Relaxed structures: Im-3m Li(110) on Pnma NiGe(001)

15 cells of Li(110) on 7 of NiGe(001), with [3-3-5] along [2-10]; the film is strained by +1.6% and −2.0% in the plane and +0.1% along its normal. The learned potential PET-MAD placed the film on the substrate, for up to three pairs of terminations. DFT then relaxed up to 6 Å on each side of the interface, with the rest of the substrate held and the rest of the film rigid, and the same atoms of each slab alone.

The interface (Ge56Li75Ni56), relaxed in r2SCAN+rVV10:
187
Lattice="3.4257 10.6304 0 -10.2771 5.3152 0 0 0 34.56" pbc="T T F"
Ge -2.564 1.619 6.562
Ge -9.416 6.934 6.562
Ge -5.99 6.934 6.562
Ge -2.564 6.934 6.562
Ge 0.861 6.934 6.562
Ge -5.99 12.249 6.562
Ge -2.564 12.249 6.562
Ni -7.705 5.44 7.112
Ni -4.279 5.44 7.112
Ni -0.854 5.44 7.112
Ni -7.705 10.755 7.112
Ni -4.279 10.755 7.112
Ni -0.854 10.755 7.112
Ni 2.572 10.755 7.112
Ni -4.279 2.711 7.691
Ni -0.854 2.711 7.691
Ni -7.705 8.026 7.691
Ni -4.279 8.026 7.691
Ni -0.854 8.026 7.691
Ni 2.572 8.026 7.691
Ni -4.279 13.341 7.691
Ge -5.992 4.287 8.214
Ge -2.566 4.287 8.214
Ge 0.86 4.287 8.214
Ge -5.992 9.603 8.214
Ge -2.566 9.603 8.214
Ge 0.86 9.603 8.214
Ge -5.992 14.918 8.214
Ge -0.853 1.052 9.32
Ge -7.705 6.367 9.32
Ge -4.279 6.367 9.32
Ge -0.853 6.367 9.32
Ge -7.705 11.682 9.32
Ge -4.279 11.682 9.32
Ge -0.853 11.682 9.32
Ni -2.568 2.647 9.89
Ni -9.419 7.962 9.89
Ni -5.994 7.962 9.89
Ni -2.568 7.962 9.89
Ni 0.858 7.962 9.89
Ni -5.994 13.277 9.89
Ni -2.568 13.277 9.89
Ni -9.418 5.281 10.539
Ni -5.992 5.281 10.539
Ni -2.567 5.281 10.539
Ni 0.859 5.281 10.539
Ni -5.992 10.596 10.539
Ni -2.566 10.596 10.539
Ni 0.859 10.596 10.539
Ge -4.281 3.677 11.172
Ge -0.856 3.677 11.172
Ge -7.707 8.993 11.172
Ge -4.281 8.993 11.172
Ge -0.856 8.993 11.172
Ge 2.57 8.993 11.172
Ge -4.281 14.308 11.172
Ge -2.591 1.635 12.175
Ge -9.414 6.942 12.167
Ge -5.994 6.949 12.163
Ge -2.571 6.946 12.169
Ge 0.857 6.94 12.165
Ge -5.988 12.27 12.175
Ge -2.564 12.257 12.159
Ni -7.699 5.337 12.784
Ni -4.279 5.349 12.783
Ni -0.855 5.329 12.781
Ni -0.86 10.647 12.801
Ni -7.691 10.66 12.793
Ni -4.28 10.654 12.778
Ni 2.558 10.661 12.782
Ni -0.853 2.702 13.384
Ni -7.698 7.993 13.429
Ni -4.293 7.993 13.427
Ni -0.853 7.993 13.427
Ni 2.55 7.975 13.437
Ni -4.247 13.346 13.413
Ni -4.316 2.671 13.452
Ge -2.595 4.245 14.047
Ge -6.011 14.873 14.019
Ge -5.969 4.335 14.103
Ge 0.886 4.267 14.06
Ge -5.995 9.592 14.077
Ge -2.578 9.571 14.067
Ge 0.859 9.578 14.063
Ge -0.837 6.312 15.04
Ge -0.861 1.227 15.133
Ge -7.748 6.283 15.066
Ge -0.904 11.609 15.129
Ge -4.235 11.752 15.051
Ge -4.241 6.444 15.161
Ge -7.7 11.69 15.16
Ni -2.429 7.941 15.749
Ni 0.729 7.948 15.748
Ni -6.16 7.955 15.739
Ni -5.953 13.274 15.738
Ni -2.486 13.326 15.742
Ni -2.735 2.637 15.767
Ni -9.238 7.97 15.764
Ni -9.589 5.201 16.169
Ni -2.492 5.199 16.212
Ni 0.824 5.2 16.242
Ni -5.843 10.592 16.242
Ni 0.968 10.568 16.215
Ni -5.959 5.361 16.299
Ni -2.72 10.52 16.258
Ge -0.847 3.619 16.86
Ge -4.311 8.896 16.934
Ge 2.526 8.965 16.924
Ge -4.27 14.554 16.906
Ge -0.857 9.287 17
Ge -4.301 3.889 17.078
Ge -7.619 9.274 17.131
Li -8.143 6.487 17.747
Li -0.804 6.6 17.817
Li -3.972 12.14 17.756
Li -0.945 1.133 17.95
Li -3.835 6.458 17.894
Li -7.83 11.843 17.855
Li -0.85 11.917 17.851
Li -6.03 7.602 18.409
Li -2.455 3.822 18.732
Li 0.759 3.776 18.717
Li -2.628 9.278 18.744
Li -5.995 14.1 18.663
Li -6.085 4.347 18.803
Li 0.87 9.091 18.754
Li -5.625 10.253 18.788
Li -4.634 2.977 20.842
Li -9.134 6.759 20.769
Li 1.388 7.023 20.815
Li -7.549 9.317 20.804
Li -3.19 11.396 20.811
Li -1.74 2.095 20.908
Li -3.413 5.632 20.864
Li -1.448 7.823 20.888
Li -0.324 10.522 20.867
Li -0.513 4.764 21.006
Li -4.468 8.657 20.967
Li 2.75 9.693 20.965
Li -6.034 11.977 21.03
Li -4.354 14.373 21.035
Li -6.246 6.291 21.056
Li -1.224 0.694 23.376
Li 0.375 3.175 23.376
Li -2.594 3.884 23.376
Li -5.563 4.592 23.376
Li -8.532 5.301 23.376
Li -0.995 6.364 23.376
Li -3.964 7.073 23.376
Li -6.933 7.781 23.376
Li 0.603 8.844 23.376
Li -2.366 9.553 23.376
Li -5.335 10.262 23.376
Li -8.304 10.97 23.376
Li -0.767 12.034 23.376
Li -3.736 12.742 23.376
Li -6.705 13.451 23.376
Li -1.907 2.292 25.793
Li -4.876 3 25.793
Li -0.308 4.772 25.793
Li -3.277 5.481 25.793
Li -6.246 6.189 25.793
Li -9.215 6.898 25.793
Li 1.29 7.252 25.793
Li -1.679 7.961 25.793
Li -4.648 8.67 25.793
Li -7.617 9.378 25.793
Li 2.889 9.733 25.793
Li -0.08 10.441 25.793
Li -3.049 11.15 25.793
Li -6.018 11.859 25.793
Li -4.419 14.339 25.793
Li -1.222 0.698 28.156
Li 0.376 3.178 28.156
Li -2.593 3.887 28.156
Li -5.562 4.596 28.156
Li -8.531 5.304 28.156
Li -0.994 6.368 28.156
Li -3.963 7.076 28.156
Li -6.932 7.785 28.156
Li 0.605 8.848 28.156
Li -2.364 9.557 28.156
Li -5.333 10.265 28.156
Li -8.302 10.974 28.156
Li -0.766 12.037 28.156
Li -3.735 12.746 28.156
Li -6.704 13.454 28.156

The strained slab of Im-3m Li(110) alone (Li75), relaxed in r2SCAN+rVV10:
75
Lattice="3.4257 10.6304 0 -10.2771 5.3152 0 0 0 23.04" pbc="T T F"
Li -1.208 0.715 6.744
Li 0.391 3.195 6.744
Li -2.578 3.904 6.744
Li -5.547 4.613 6.744
Li -8.516 5.321 6.744
Li -0.979 6.384 6.744
Li -3.948 7.093 6.744
Li -6.917 7.802 6.744
Li 0.619 8.865 6.744
Li -2.35 9.573 6.744
Li -5.319 10.282 6.744
Li -8.288 10.991 6.744
Li -0.751 12.054 6.744
Li -3.72 12.763 6.744
Li -6.689 13.471 6.744
Li -1.891 2.309 9.104
Li -4.86 3.018 9.104
Li -0.292 4.789 9.104
Li -3.261 5.498 9.104
Li -6.23 6.207 9.104
Li -9.199 6.915 9.104
Li 1.307 7.27 9.104
Li -1.662 7.979 9.104
Li -4.631 8.687 9.104
Li -7.6 9.396 9.104
Li 2.905 9.75 9.104
Li -0.064 10.459 9.104
Li -3.033 11.168 9.104
Li -6.002 11.876 9.104
Li -4.403 14.357 9.104
Li -1.208 0.711 11.517
Li 0.39 3.191 11.517
Li -2.579 3.9 11.517
Li -5.548 4.609 11.517
Li -8.517 5.317 11.517
Li -0.98 6.38 11.517
Li -3.949 7.089 11.517
Li -6.918 7.798 11.517
Li 0.619 8.861 11.517
Li -2.35 9.569 11.517
Li -5.319 10.278 11.517
Li -8.288 10.987 11.517
Li -0.752 12.05 11.517
Li -3.721 12.758 11.517
Li -6.69 13.467 11.517
Li -1.892 2.308 13.934
Li -4.861 3.017 13.934
Li -0.293 4.788 13.934
Li -3.262 5.497 13.934
Li -6.231 6.206 13.934
Li -9.2 6.914 13.934
Li 1.306 7.269 13.934
Li -1.663 7.977 13.934
Li -4.632 8.686 13.934
Li -7.601 9.395 13.934
Li 2.904 9.749 13.934
Li -0.065 10.458 13.934
Li -3.034 11.166 13.934
Li -6.003 11.875 13.934
Li -4.404 14.356 13.934
Li -1.207 0.714 16.296
Li 0.392 3.195 16.296
Li -2.577 3.903 16.296
Li -5.546 4.612 16.296
Li -8.515 5.321 16.296
Li -0.979 6.384 16.296
Li -3.948 7.093 16.296
Li -6.917 7.801 16.296
Li 0.62 8.864 16.296
Li -2.349 9.573 16.296
Li -5.318 10.282 16.296
Li -8.287 10.99 16.296
Li -0.75 12.053 16.296
Li -3.719 12.762 16.296
Li -6.688 13.471 16.296
